Relaxed point defects in LaZnAsO (R-3m)

Each is one defect in a periodic cell, named by the atoms that it adds and removes. Nearby atoms may have rearranged, and its site needn't be the most stable one. Unless it was free, the lattice is the bulk crystal's, which may come from another functional.

One interstitial As atom (As15La14O14Zn14, charge -1), relaxed in r2SCAN+rVV10:
57
Lattice="-10.2183 -3.5397 0 -8.1746 7.0794 0 -2.0437 -1.1799 -10.6523" pbc="T T T"
As -12.452 -4.292 -10.626
O -5.473 -0.764 -10.119
O -8.288 0.127 -9.761
O -14.325 3.378 -9.753
O -10.162 3.6 -9.781
O -9.865 -3.345 -9.66
O -16.306 0.017 -9.733
O -12.178 0.027 -9.713
La -7.942 -2.231 -9.175
La -6.235 1.178 -9.16
La -18.336 1.307 -9.17
La -12.374 4.67 -9.172
La -14.297 1.126 -9.114
La -10.209 1.3 -9.134
La -11.894 -2.193 -8.839
As -14.239 -1.194 -7.041
As -16.29 2.404 -6.995
As -12.234 2.381 -6.971
As -8.129 2.428 -6.997
As -10.147 5.93 -6.964
As -10.055 -1.094 -6.875
As -6.074 -1.138 -6.899
Zn -16.285 0.048 -6.264
Zn -4.01 0.014 -6.281
Zn -10.135 -3.503 -6.153
Zn -12.185 0.027 -6.201
Zn -8.058 0.114 -6.155
Zn -14.268 3.562 -6.213
Zn -10.182 3.569 -6.223
Zn -6.196 -1.233 -4.378
Zn -16.38 2.336 -4.411
Zn -12.262 2.313 -4.382
Zn -8.186 2.35 -4.383
Zn -4.11 2.306 -4.431
Zn -10.215 5.871 -4.413
Zn -10.216 -1.198 -4.298
As -4.15 -0.061 -3.691
As -6.128 3.519 -3.682
As -10.235 -3.539 -3.611
As -12.276 -0.059 -3.625
As -8.191 -0.005 -3.56
As -14.321 3.499 -3.641
As -10.221 3.498 -3.649
La -2.403 1.009 -1.552
La -8.051 -2.375 -1.465
La -14.258 1.189 -1.515
La -6.166 1.211 -1.49
La -12.271 4.635 -1.52
La -8.15 4.781 -1.521
La -10.199 1.157 -1.433
O -10.295 5.534 -0.995
O -6.05 -1.124 -0.925
O -12.177 2.267 -0.871
O -16.127 2.363 -0.899
O -8.21 2.39 -0.886
O -4.203 2.496 -0.94
O -10.271 -1.277 -0.618

One interstitial As atom (As15La14O14Zn14, charge -3), loosely relaxed in r2SCAN+rVV10:
57
Lattice="-10.2183 -3.5397 0 -8.1746 7.0794 0 -2.0437 -1.1799 -10.6523" pbc="T T T"
As -16.352 2.363 -10.649
O -4.088 0.005 -9.765
O -10.498 -3.391 -9.691
O -16.329 -0.311 -9.692
O -12.198 0 -9.74
O -8.216 0.059 -9.736
O -10.253 3.485 -9.74
O -14.025 3.689 -9.698
La -8.194 -2.372 -9.192
La -18.39 1.168 -9.197
La -14.3 1.186 -9.189
La -10.22 1.18 -9.152
La -12.334 -2.307 -9.132
La -6.146 1.091 -9.139
La -12.182 4.752 -9.129
As -14.323 -1.175 -6.976
As -10.203 -1.179 -6.999
As -6.128 -1.212 -6.986
As -12.265 2.344 -7.005
As -16.344 2.365 -6.998
As -8.18 2.368 -6.991
As -10.187 5.909 -6.978
Zn -6.136 3.561 -6.253
Zn -10.191 -3.525 -6.242
Zn -12.25 -0.003 -6.239
Zn -8.154 0.011 -6.25
Zn -4.08 -0.004 -6.243
Zn -14.298 3.524 -6.215
Zn -10.231 3.542 -6.246
Zn -14.323 -1.188 -4.407
Zn -10.225 -1.175 -4.421
Zn -6.13 -1.206 -4.398
Zn -12.294 2.343 -4.415
Zn -16.365 2.369 -4.434
Zn -8.185 2.36 -4.412
Zn -10.216 5.892 -4.404
As -10.223 -3.524 -3.65
As -12.274 -0.003 -3.662
As -8.16 -0.005 -3.677
As -4.088 -0.006 -3.664
As -14.317 3.532 -3.651
As -10.252 3.525 -3.674
As -6.135 3.567 -3.669
La -8.195 -2.373 -1.463
La -10.148 1.129 -1.522
La -14.284 1.19 -1.461
La -2.05 1.18 -1.504
La -6.118 1.271 -1.519
La -12.269 4.745 -1.456
La -8.255 4.689 -1.528
O -6.128 -0.867 -0.96
O -16.626 2.206 -0.959
O -12.001 2.188 -0.964
O -10.29 -1.178 -0.915
O -4.053 2.299 -0.92
O -8.176 2.359 -0.89
O -10.181 5.959 -0.914

One interstitial As atom (As15La14O14Zn14, charge +2, atomic moments summing to 0.6 μB), loosely relaxed in r2SCAN+rVV10:
57
Lattice="-10.2183 -3.5397 0 -8.1746 7.0794 0 -2.0437 -1.1799 -10.6523" pbc="T T T"
O -10.228 -3.583 -9.813
O -16.332 -0.058 -9.793
O -12.249 -0.048 -9.798
O -8.192 -0.047 -9.798
O -4.097 -0.026 -9.82
O -14.305 3.494 -9.815
O -10.221 3.528 -9.792
La -12.263 -2.405 -9.25
La -8.181 -2.427 -9.214
La -18.368 1.132 -9.196
La -14.283 1.135 -9.207
La -6.148 1.12 -9.2
La -10.218 1.156 -9.184
La -12.278 4.699 -9.214
As -6.235 -1.268 -7.065
As -16.241 2.235 -7.066
As -12.262 2.423 -7.074
As -14.357 -1.217 -7.012
As -10.143 -1.201 -7.003
As -8.196 2.344 -7.032
As -10.185 5.811 -7.035
Zn -9.956 -3.696 -6.225
Zn -4.309 -0.207 -6.224
Zn -8.12 0.039 -6.183
Zn -12.203 0.221 -6.214
Zn -14.306 3.495 -6.222
Zn -10.208 3.451 -6.159
Zn -6.214 3.49 -6.155
As -12.3 -2.422 -6.13
Zn -6.193 -1.254 -4.406
Zn -16.309 2.283 -4.402
Zn -8.184 2.32 -4.414
Zn -12.291 2.362 -4.411
Zn -10.184 -1.197 -4.33
Zn -4.143 2.343 -4.318
Zn -10.224 5.806 -4.294
As -10.189 -3.597 -3.69
As -4.136 -0.064 -3.684
As -12.274 0 -3.687
As -14.312 3.5 -3.656
As -8.164 -0.018 -3.642
As -10.224 3.473 -3.639
As -6.164 3.504 -3.626
La -2.055 1.145 -1.555
La -8.173 -2.413 -1.544
La -14.301 1.136 -1.523
La -10.212 1.147 -1.532
La -6.15 1.134 -1.52
La -12.274 4.675 -1.535
La -8.174 4.687 -1.516
O -10.229 -1.229 -0.963
O -6.139 -1.236 -0.915
O -16.332 2.307 -0.908
O -12.255 2.314 -0.913
O -8.176 2.336 -0.897
O -4.094 2.303 -0.924
O -10.227 5.876 -0.93

One interstitial As atom (As15La14O14Zn14, charge -2, atomic moments summing to 0.7 μB), loosely relaxed in r2SCAN+rVV10:
57
Lattice="-10.2183 -3.5397 0 -8.1746 7.0794 0 -2.0437 -1.1799 -10.6523" pbc="T T T"
O -4.076 -0.027 -9.772
O -14.131 3.633 -9.755
O -10.445 -3.422 -9.729
O -16.348 -0.312 -9.673
O -12.211 -0.012 -9.739
O -8.22 0.064 -9.741
O -10.246 3.511 -9.737
La -8.21 -2.342 -9.185
La -14.299 1.128 -9.155
La -12.318 -2.339 -9.146
La -18.402 1.13 -9.133
La -6.137 1.081 -9.132
La -10.221 1.178 -9.146
La -12.235 4.719 -9.148
As -14.315 -1.194 -6.979
As -10.216 -1.192 -7.003
As -6.131 -1.223 -6.993
As -12.27 2.333 -7.009
As -8.18 2.341 -6.978
As -16.347 2.352 -6.995
As -10.203 5.883 -6.993
Zn -4.084 -0.015 -6.251
Zn -10.202 -3.542 -6.247
Zn -12.254 -0.012 -6.235
Zn -8.166 -0.015 -6.247
Zn -14.3 3.517 -6.216
Zn -10.228 3.527 -6.238
Zn -6.134 3.543 -6.247
Zn -14.315 -1.169 -4.407
Zn -10.224 -1.163 -4.423
Zn -6.132 -1.193 -4.404
Zn -16.365 2.375 -4.435
Zn -12.282 2.358 -4.41
Zn -8.18 2.374 -4.403
Zn -10.216 5.911 -4.416
As -12.265 0.012 -3.654
As -8.164 0.013 -3.674
As -4.087 0.017 -3.674
As -14.314 3.541 -3.657
As -10.237 3.554 -3.661
As -6.13 3.578 -3.659
As -10.217 -3.512 -3.647
La -8.189 -2.313 -1.499
La -14.27 1.166 -1.469
La -10.165 1.161 -1.51
La -2.044 1.181 -1.507
La -6.126 1.279 -1.523
La -8.205 4.721 -1.509
La -12.259 4.775 -1.52
O -6.12 -0.867 -0.981
O -10.271 -1.167 -0.919
O -12.045 2.231 -0.926
O -16.528 2.267 -0.899
O -4.045 2.297 -0.915
O -8.187 2.388 -0.882
O -10.192 5.929 -0.919
As -14.309 3.543 0

One interstitial La atom (As14La15O14Zn14, charge +3), relaxed in r2SCAN+rVV10:
57
Lattice="-10.2183 -3.5397 0 -8.1746 7.0794 0 -2.0437 -1.1799 -10.6523" pbc="T T T"
O -10.221 -3.527 -9.769
O -16.349 -0.006 -9.799
O -12.275 0.023 -9.766
O -8.177 -0.004 -9.783
O -10.237 3.544 -9.758
O -14.3 3.565 -9.752
O -4.072 -0.034 -9.747
La -12.25 -2.343 -9.152
La -8.195 -2.347 -9.161
La -18.394 1.167 -9.191
La -14.325 1.188 -9.185
La -10.209 1.166 -9.161
La -6.121 1.172 -9.194
La -12.254 4.707 -9.197
As -14.308 -1.03 -7.071
As -16.487 2.292 -7.067
As -8.036 2.273 -7.069
As -10.219 -1.178 -7.026
As -6.193 -1.175 -6.955
As -10.165 5.934 -6.956
As -12.243 2.286 -6.941
Zn -4.1 0.294 -6.41
Zn -14.547 3.378 -6.404
Zn -9.943 3.407 -6.403
Zn -10.176 -3.469 -6.207
Zn -12.228 -0.067 -6.203
Zn -8.242 -0.001 -6.209
Zn -6.125 3.548 -6.207
La -12.261 4.72 -5.327
Zn -10.219 -1.181 -4.454
Zn -14.349 -1.111 -4.455
Zn -16.388 2.293 -4.45
Zn -8.1 2.358 -4.45
Zn -6.406 -1.051 -4.255
Zn -12.244 2.066 -4.243
Zn -9.973 6.058 -4.245
As -4.108 0.076 -3.714
As -14.355 3.506 -3.698
As -10.154 3.531 -3.701
As -10.078 -3.465 -3.591
As -12.265 -0.152 -3.591
As -8.312 0.089 -3.588
As -6.131 3.543 -3.633
La -8.174 -2.344 -1.466
La -14.319 1.164 -1.505
La -10.228 1.191 -1.464
La -6.141 1.197 -1.497
La -2.023 1.175 -1.473
La -12.27 4.735 -1.458
La -8.156 4.71 -1.497
O -10.219 -1.17 -0.858
O -6.112 -1.181 -0.899
O -4.075 2.34 -0.893
O -16.347 2.351 -0.888
O -12.277 2.396 -0.91
O -8.173 2.368 -0.875
O -10.225 5.879 -0.904

One interstitial La atom (As14La15O14Zn14, charge +2, atomic moments summing to 0.5 μB), loosely relaxed in r2SCAN+rVV10:
57
Lattice="-10.2183 -3.5397 0 -8.1746 7.0794 0 -2.0437 -1.1799 -10.6523" pbc="T T T"
O -10.22 -3.53 -9.773
O -16.342 -0.002 -9.796
O -12.27 0.021 -9.763
O -8.181 -0.004 -9.785
O -4.078 -0.031 -9.757
O -10.24 3.54 -9.759
O -14.301 3.559 -9.757
La -12.251 -2.35 -9.154
La -8.195 -2.345 -9.156
La -18.398 1.166 -9.181
La -14.315 1.19 -9.168
La -10.21 1.173 -9.152
La -6.123 1.173 -9.191
La -12.257 4.718 -9.187
As -14.303 -1.052 -7.067
As -16.479 2.28 -7.066
As -8.035 2.261 -7.065
As -10.244 -1.19 -7.023
As -6.227 -1.173 -6.981
As -10.133 5.922 -6.975
As -12.234 2.296 -6.934
Zn -4.099 0.251 -6.422
Zn -14.557 3.399 -6.397
Zn -9.92 3.427 -6.365
Zn -10.17 -3.486 -6.208
Zn -12.237 -0.055 -6.206
Zn -8.265 -0.016 -6.213
Zn -6.118 3.53 -6.209
La -12.262 4.722 -5.328
Zn -10.228 -1.168 -4.45
Zn -14.33 -1.12 -4.451
Zn -16.391 2.308 -4.451
Zn -8.084 2.379 -4.445
Zn -6.432 -1.067 -4.291
Zn -9.965 6.042 -4.262
Zn -12.252 2.114 -4.23
As -4.116 0.067 -3.722
As -14.391 3.521 -3.679
As -10.123 3.535 -3.677
As -10.085 -3.458 -3.593
As -12.264 -0.126 -3.593
As -8.315 0.103 -3.593
As -6.105 3.552 -3.634
La -8.17 -2.345 -1.475
La -14.316 1.17 -1.503
La -10.227 1.189 -1.465
La -6.14 1.189 -1.506
La -2.033 1.171 -1.491
La -12.266 4.723 -1.47
La -8.154 4.707 -1.5
O -10.225 -1.177 -0.861
O -6.109 -1.179 -0.898
O -4.078 2.339 -0.893
O -16.347 2.352 -0.884
O -12.271 2.393 -0.901
O -8.168 2.366 -0.873
O -10.222 5.883 -0.9

One interstitial Zn atom (As14La14O14Zn15, charge +2), relaxed in r2SCAN+rVV10:
57
Lattice="-10.2183 -3.5397 0 -8.1746 7.0794 0 -2.0437 -1.1799 -10.6523" pbc="T T T"
O -10.223 -3.536 -9.767
O -16.351 -0.007 -9.786
O -12.271 0.018 -9.764
O -8.173 -0.001 -9.775
O -4.081 -0.008 -9.763
O -10.223 3.541 -9.772
O -14.306 3.552 -9.765
La -8.183 -2.356 -9.152
La -18.393 1.166 -9.172
La -14.32 1.187 -9.164
La -10.211 1.171 -9.157
La -6.123 1.175 -9.168
La -12.257 4.714 -9.171
La -12.257 -2.35 -9.147
As -10.209 -1.18 -7.014
As -6.105 -1.201 -6.976
As -14.293 -1.123 -7.03
As -16.416 2.332 -7.032
As -8.115 2.31 -7.037
As -12.262 2.375 -6.977
As -10.221 5.881 -6.979
Zn -4.065 0.125 -6.319
Zn -14.423 3.473 -6.331
Zn -10.093 3.475 -6.332
Zn -10.219 -3.506 -6.218
Zn -12.231 -0.007 -6.219
Zn -8.176 -0.014 -6.215
Zn -6.125 3.543 -6.229
Zn -12.261 4.712 -5.319
Zn -14.336 -1.171 -4.439
Zn -10.215 -1.176 -4.43
Zn -16.359 2.334 -4.439
Zn -8.16 2.381 -4.447
Zn -6.251 -1.115 -4.332
Zn -12.282 2.226 -4.34
Zn -10.105 5.969 -4.34
As -4.086 -0.013 -3.68
As -14.301 3.557 -3.683
As -10.241 3.557 -3.687
As -10.16 -3.506 -3.624
As -12.274 -0.062 -3.625
As -8.226 0.055 -3.624
As -6.135 3.548 -3.645
La -8.174 -2.344 -1.486
La -14.31 1.172 -1.507
La -10.229 1.187 -1.485
La -6.138 1.19 -1.501
La -2.032 1.177 -1.488
La -12.269 4.731 -1.483
La -8.169 4.72 -1.504
O -10.216 -1.171 -0.869
O -6.127 -1.178 -0.883
O -4.081 2.344 -0.89
O -16.345 2.359 -0.89
O -12.271 2.372 -0.891
O -8.177 2.363 -0.882
O -10.219 5.892 -0.889

One interstitial Zn atom (As14La14O14Zn15, charge +1, atomic moments summing to 0.6 μB), loosely relaxed in r2SCAN+rVV10:
57
Lattice="-10.2183 -3.5397 0 -8.1746 7.0794 0 -2.0437 -1.1799 -10.6523" pbc="T T T"
O -10.219 -3.533 -9.77
O -16.347 -0.009 -9.779
O -12.272 0.002 -9.772
O -8.185 0.003 -9.775
O -4.079 -0.006 -9.76
O -14.304 3.547 -9.767
O -10.225 3.551 -9.768
La -12.254 -2.357 -9.152
La -8.178 -2.357 -9.164
La -18.386 1.174 -9.17
La -14.311 1.184 -9.167
La -10.225 1.181 -9.159
La -6.128 1.167 -9.17
La -12.262 4.72 -9.165
As -10.215 -1.179 -7.017
As -6.142 -1.189 -6.982
As -14.304 -1.133 -7.027
As -16.393 2.332 -7.027
As -12.251 2.343 -7.005
As -8.121 2.323 -7.03
As -10.19 5.907 -6.984
Zn -4.072 0.101 -6.313
Zn -14.384 3.472 -6.328
Zn -10.115 3.487 -6.328
Zn -10.195 -3.507 -6.224
Zn -12.237 -0.013 -6.226
Zn -8.194 -0.006 -6.223
Zn -6.125 3.541 -6.226
Zn -12.259 4.719 -5.325
Zn -14.327 -1.162 -4.432
Zn -10.218 -1.174 -4.43
Zn -16.379 2.333 -4.429
Zn -8.147 2.366 -4.433
Zn -6.228 -1.123 -4.331
Zn -12.273 2.26 -4.349
Zn -10.136 5.968 -4.333
As -4.093 0.021 -3.654
As -14.331 3.536 -3.676
As -10.202 3.544 -3.677
As -10.179 -3.506 -3.627
As -12.263 -0.044 -3.631
As -8.224 0.037 -3.625
As -6.13 3.543 -3.639
La -8.18 -2.354 -1.486
La -14.315 1.183 -1.501
La -10.223 1.192 -1.489
La -6.123 1.183 -1.497
La -2.044 1.175 -1.487
La -12.267 4.723 -1.491
La -8.173 4.719 -1.499
O -10.223 -1.172 -0.876
O -6.128 -1.187 -0.893
O -16.353 2.354 -0.885
O -12.269 2.368 -0.895
O -8.167 2.36 -0.883
O -4.079 2.363 -0.887
O -10.222 5.89 -0.889

O in place of one As atom (As13La14O15Zn14, charge +1), loosely relaxed in r2SCAN+rVV10:
56
Lattice="-10.2183 -3.5397 0 -8.1746 7.0794 0 -2.0437 -1.1799 -10.6523" pbc="T T T"
O -10.241 -3.555 -9.75
O -16.371 0.012 -9.764
O -12.262 -0.022 -9.764
O -8.18 0.005 -9.759
O -14.288 3.556 -9.759
O -4.056 -0.005 -9.748
O -10.22 3.576 -9.747
La -12.251 -2.363 -9.161
La -18.394 1.18 -9.159
La -12.261 4.725 -9.171
La -8.169 -2.363 -9.143
La -14.307 1.177 -9.142
La -10.221 1.174 -9.136
La -6.137 1.184 -9.138
As -10.233 -1.258 -6.998
As -14.225 -1.249 -6.998
As -6.049 -1.152 -7.001
As -16.425 2.313 -7.005
As -8.236 2.42 -7.001
As -12.237 2.453 -7
O -10.203 5.905 -7.003
Zn -10.474 -3.709 -6.33
Zn -3.783 -0.152 -6.326
Zn -12.218 0.053 -6.256
Zn -6.098 3.476 -6.267
Zn -14.355 3.56 -6.271
Zn -10.227 3.892 -6.329
Zn -8.172 0.014 -6.237
Zn -14.3 -1.167 -4.423
Zn -10.228 -1.16 -4.421
Zn -6.148 -1.192 -4.423
Zn -16.339 2.339 -4.429
Zn -12.288 2.361 -4.424
Zn -8.162 2.362 -4.427
Zn -10.224 5.902 -4.169
As -10.221 -3.537 -3.737
As -4.086 0 -3.735
As -14.314 3.545 -3.653
As -10.22 3.556 -3.739
As -12.265 0.017 -3.647
As -8.174 0.013 -3.649
As -6.122 3.539 -3.645
La -8.174 -2.358 -1.501
La -14.303 1.189 -1.502
La -10.216 1.188 -1.502
La -6.131 1.184 -1.493
La -2.037 1.199 -1.495
La -12.276 4.715 -1.494
La -8.169 4.725 -1.497
O -10.211 -1.175 -0.889
O -6.133 -1.186 -0.875
O -4.075 2.344 -0.872
O -16.362 2.36 -0.887
O -12.246 2.369 -0.871
O -8.172 2.375 -0.872
O -10.223 5.903 -0.895

O in place of one La atom (As14La13O15Zn14, charge -3), loosely relaxed in r2SCAN+rVV10:
56
Lattice="-10.2183 -3.5397 0 -8.1746 7.0794 0 -2.0437 -1.1799 -10.6523" pbc="T T T"
O -15.752 2.703 -10.209
O -4.065 0.418 -9.822
O -14.487 3.429 -9.767
O -9.765 3.401 -9.809
O -10.229 -3.445 -9.728
O -16.288 -0.067 -9.73
O -12.208 -0.019 -9.731
O -8.205 0.065 -9.73
La -12.257 -2.36 -9.123
La -8.216 -2.289 -9.12
La -14.259 1.099 -9.117
La -18.279 1.237 -9.142
La -6.108 1.163 -9.139
La -10.197 1.263 -9.12
As -6.067 -1.19 -7.048
As -12.229 2.401 -7.028
As -10.187 5.897 -7.024
As -14.279 -1.167 -6.932
As -10.184 -1.153 -6.945
As -16.302 2.397 -6.916
As -8.12 2.385 -6.944
Zn -4.037 -0.017 -6.295
Zn -14.226 3.583 -6.285
Zn -10.195 3.575 -6.29
Zn -10.225 -3.53 -6.215
Zn -16.308 0.045 -6.189
Zn -8.077 0.005 -6.241
Zn -12.224 0.073 -6.224
Zn -6.085 -1.156 -4.462
Zn -14.289 -1.161 -4.366
Zn -10.187 -1.163 -4.371
Zn -16.305 2.42 -4.374
Zn -12.209 2.359 -4.445
Zn -8.136 2.397 -4.38
Zn -10.162 5.931 -4.436
As -10.168 -3.499 -3.584
As -12.235 0.011 -3.608
As -8.122 0.025 -3.646
As -4.048 0.023 -3.646
As -14.234 3.577 -3.636
As -10.179 3.573 -3.639
As -6.094 3.613 -3.589
La -8.061 -2.305 -1.459
La -14.232 1.237 -1.455
La -10.151 1.166 -1.494
La -6.106 1.272 -1.495
La -12.212 4.753 -1.513
La -2.011 1.157 -1.404
La -8.171 4.796 -1.383
O -10.232 5.888 -1.027
O -10.108 -1.182 -0.899
O -6.101 -0.97 -0.905
O -12.103 2.26 -0.909
O -8.19 2.379 -0.881
O -4.103 2.391 -0.903
O -16.221 2.467 -0.877

O in place of one La atom (As14La13O15Zn14, charge -5), relaxed in r2SCAN+rVV10:
56
Lattice="-10.2183 -3.5397 0 -8.1746 7.0794 0 -2.0437 -1.1799 -10.6523" pbc="T T T"
O -4.178 0.558 -9.773
O -9.771 3.207 -9.77
O -14.734 3.255 -9.811
O -10.113 -3.45 -9.679
O -16.374 -0.027 -9.705
O -12.311 -0.003 -9.709
O -8.239 -0.02 -9.719
La -12.282 -2.467 -9.191
La -18.488 1.241 -9.192
La -8.15 -2.373 -9.107
La -14.352 1.128 -9.114
La -10.263 1.116 -9.104
La -6.223 1.212 -9.11
As -10.253 -1.222 -6.954
As -6.115 -1.2 -7.025
As -12.295 2.356 -7.013
As -10.291 5.869 -7.019
As -14.337 -1.193 -6.918
As -16.39 2.329 -6.94
As -8.212 2.349 -6.919
Zn -14.309 3.543 -6.279
Zn -10.277 3.547 -6.263
Zn -10.299 -3.592 -6.223
Zn -12.282 0.022 -6.211
Zn -8.158 -0.045 -6.223
Zn -4.111 -0.017 -6.234
Zn -6.164 3.527 -6.16
Zn -10.259 -1.212 -4.379
Zn -6.155 -1.199 -4.431
Zn -16.396 2.337 -4.369
Zn -12.302 2.295 -4.417
Zn -8.251 2.34 -4.361
Zn -10.292 5.884 -4.422
Zn -4.158 2.342 -4.349
As -10.273 -3.563 -3.659
As -14.349 3.517 -3.652
As -12.294 -0.069 -3.592
As -8.212 -0.033 -3.634
As -4.135 -0.008 -3.605
As -10.278 3.546 -3.632
As -6.216 3.543 -3.562
La -14.298 1.086 -1.471
La -10.239 1.214 -1.491
La -6.208 1.174 -1.466
La -8.323 -2.432 -1.413
La -12.384 4.67 -1.439
La -1.923 0.977 -1.255
La -8.273 4.937 -1.257
O -10.466 5.755 -1.034
O -6.195 -1.122 -0.88
O -10.139 -0.978 -0.912
O -16.11 2.338 -0.912
O -12.289 2.256 -0.879
O -8.246 2.273 -0.858
O -4.243 2.321 -0.855
O -10.202 -3.535 -0.241

O in place of one Zn atom (As14La14O15Zn13, charge -2), loosely relaxed in r2SCAN+rVV10:
56
Lattice="-10.2183 -3.5397 0 -8.1746 7.0794 0 -2.0437 -1.1799 -10.6523" pbc="T T T"
O -10.206 -3.468 -9.819
O -16.364 0.043 -9.779
O -8.15 0.041 -9.784
O -12.263 0.122 -9.835
O -4.106 0.132 -9.802
O -14.31 3.588 -9.794
O -10.228 3.571 -9.813
La -12.264 -2.265 -9.232
La -8.178 -2.31 -9.186
La -14.317 1.236 -9.183
La -10.206 1.218 -9.212
La -6.127 1.238 -9.168
La -18.404 1.26 -9.198
La -12.257 4.828 -9.169
As -2.043 -1.012 -7.218
As -12.25 2.449 -7.067
As -14.308 -1.123 -7.019
As -10.218 -1.134 -7.029
As -6.113 -1.098 -7.024
As -16.367 2.436 -7.025
As -8.197 2.449 -7.035
Zn -10.22 3.844 -6.47
Zn -16.331 0.087 -6.28
Zn -12.252 0.065 -6.293
Zn -8.183 0.056 -6.282
Zn -14.307 3.622 -6.289
Zn -10.302 -3.525 -6.189
Zn -3.995 0.018 -6.18
Zn -12.37 2.245 -4.493
Zn -8.01 2.244 -4.456
Zn -10.214 -1.229 -4.39
Zn -6.056 -1.173 -4.381
Zn -4.123 2.274 -4.378
Zn -16.397 2.438 -4.386
As -10.18 3.213 -4.094
As -10.3 -3.575 -3.687
As -8.137 -0.062 -3.686
As -4.004 -0.06 -3.682
As -12.299 -0.046 -3.691
As -14.28 3.532 -3.681
As -6.12 3.574 -3.679
O -10.228 3.747 -2.27
La -8.186 -2.322 -1.551
La -6.101 1.189 -1.556
La -2.045 1.239 -1.556
La -10.215 1.333 -1.604
La -14.324 1.217 -1.522
La -12.21 4.764 -1.531
La -8.231 4.76 -1.548
O -10.205 -1.124 -0.932
O -6.14 -1.13 -0.903
O -16.332 2.421 -0.903
O -12.336 2.358 -0.901
O -8.096 2.356 -0.922
O -4.106 2.411 -0.909
O -10.211 6.069 -0.827

O in place of one Zn atom (As14La14O15Zn13, charge -4), loosely relaxed in r2SCAN+rVV10:
56
Lattice="-10.2183 -3.5397 0 -8.1746 7.0794 0 -2.0437 -1.1799 -10.6523" pbc="T T T"
O -10.208 -3.497 -9.861
O -4.132 0.068 -9.859
O -12.276 -0.137 -9.797
O -16.337 0.011 -9.832
O -8.157 0.041 -9.837
O -10.047 3.618 -9.818
O -14.451 3.664 -9.79
La -14.185 1.28 -9.312
La -10.327 1.268 -9.327
La -12.243 4.618 -9.31
La -12.289 -2.412 -9.234
La -8.222 -2.282 -9.229
La -18.341 1.232 -9.225
La -6.132 1.208 -9.22
As -10.228 5.89 -7.212
As -14.309 -1.168 -7.065
As -10.238 -1.172 -7.065
As -6.091 -1.144 -7.072
As -16.34 2.399 -7.069
As -12.241 2.392 -7.053
As -8.204 2.38 -7.077
Zn -16.35 0.033 -6.342
Zn -12.27 0.025 -6.316
Zn -8.171 0.015 -6.337
Zn -14.298 3.584 -6.315
Zn -10.33 -3.588 -6.234
Zn -3.953 -0.033 -6.221
Zn -10.204 3.681 -6.242
Zn -8.239 2.393 -4.453
Zn -10.222 -1.207 -4.441
Zn -6.104 -1.087 -4.438
Zn -4.142 2.339 -4.432
Zn -12.212 2.396 -4.435
Zn -16.364 2.454 -4.438
As -10.261 -3.541 -3.725
As -12.276 0.045 -3.731
As -8.201 0.045 -3.729
As -4.034 0.001 -3.724
As -14.269 3.601 -3.723
As -10.222 3.629 -3.747
As -6.172 3.596 -3.742
La -8.185 -2.331 -1.603
La -6.069 1.149 -1.615
La -14.384 1.202 -1.587
La -2.02 1.265 -1.628
La -10.213 1.371 -1.52
La -12.12 4.697 -1.518
La -8.313 4.689 -1.531
O -10.2 -1.167 -0.981
O -6.133 -1.155 -0.976
O -12.426 2.299 -1.015
O -8.017 2.281 -1.025
O -16.34 2.416 -0.972
O -4.093 2.399 -0.965
O -10.201 6.123 -0.983
O -10.218 3.571 -0.117

As in place of one O atom (As15La14O13Zn14, charge -1), relaxed in r2SCAN+rVV10:
56
Lattice="-10.2183 -3.5397 0 -8.1746 7.0794 0 -2.0437 -1.1799 -10.6523" pbc="T T T"
O -10.264 -3.536 -9.774
O -16.346 -0.002 -9.767
O -12.237 0.034 -9.772
O -8.149 -0.026 -9.776
O -4.09 0.194 -9.733
O -14.511 3.432 -9.74
O -10.021 3.443 -9.738
La -8.201 -2.382 -9.145
La -12.262 -2.335 -9.134
La -18.378 1.185 -9.136
La -14.304 1.169 -9.144
La -10.186 1.177 -9.143
La -6.138 1.187 -9.14
La -12.24 4.746 -8.902
As -14.296 -1.186 -7.016
As -10.208 -1.181 -7.017
As -6.144 -1.182 -7.008
As -12.245 2.344 -7.028
As -8.157 2.345 -7.004
As -16.354 2.351 -7.014
As -10.195 5.905 -6.98
Zn -12.25 -0.001 -6.282
Zn -14.308 3.525 -6.277
Zn -6.112 3.535 -6.275
Zn -10.209 -3.529 -6.214
Zn -8.177 0.004 -6.231
Zn -4.074 0.001 -6.215
Zn -10.186 3.541 -6.217
Zn -14.274 -1.2 -4.444
Zn -10.207 -1.179 -4.43
Zn -6.152 -1.167 -4.419
Zn -16.405 2.335 -4.442
Zn -8.177 2.349 -4.429
Zn -12.265 2.403 -4.436
Zn -10.233 5.897 -4.238
As -10.226 -3.521 -3.66
As -8.181 0.01 -3.65
As -4.107 0.005 -3.67
As -12.248 0.06 -3.719
As -14.367 3.532 -3.722
As -10.21 3.532 -3.674
As -6.086 3.509 -3.707
La -8.254 -2.356 -1.505
La -12.265 -2.055 -1.526
La -6.087 1.118 -1.507
La -14.306 1.182 -1.52
La -10.179 1.254 -1.503
La -12.529 4.564 -1.531
La -7.904 4.579 -1.534
As -10.221 5.895 -0.977
O -6.243 -1.197 -0.899
O -10.185 -1.073 -0.891
O -12.284 2.27 -0.9
O -8.098 2.28 -0.895
O -16.252 2.39 -0.895
O -4.144 2.428 -0.897
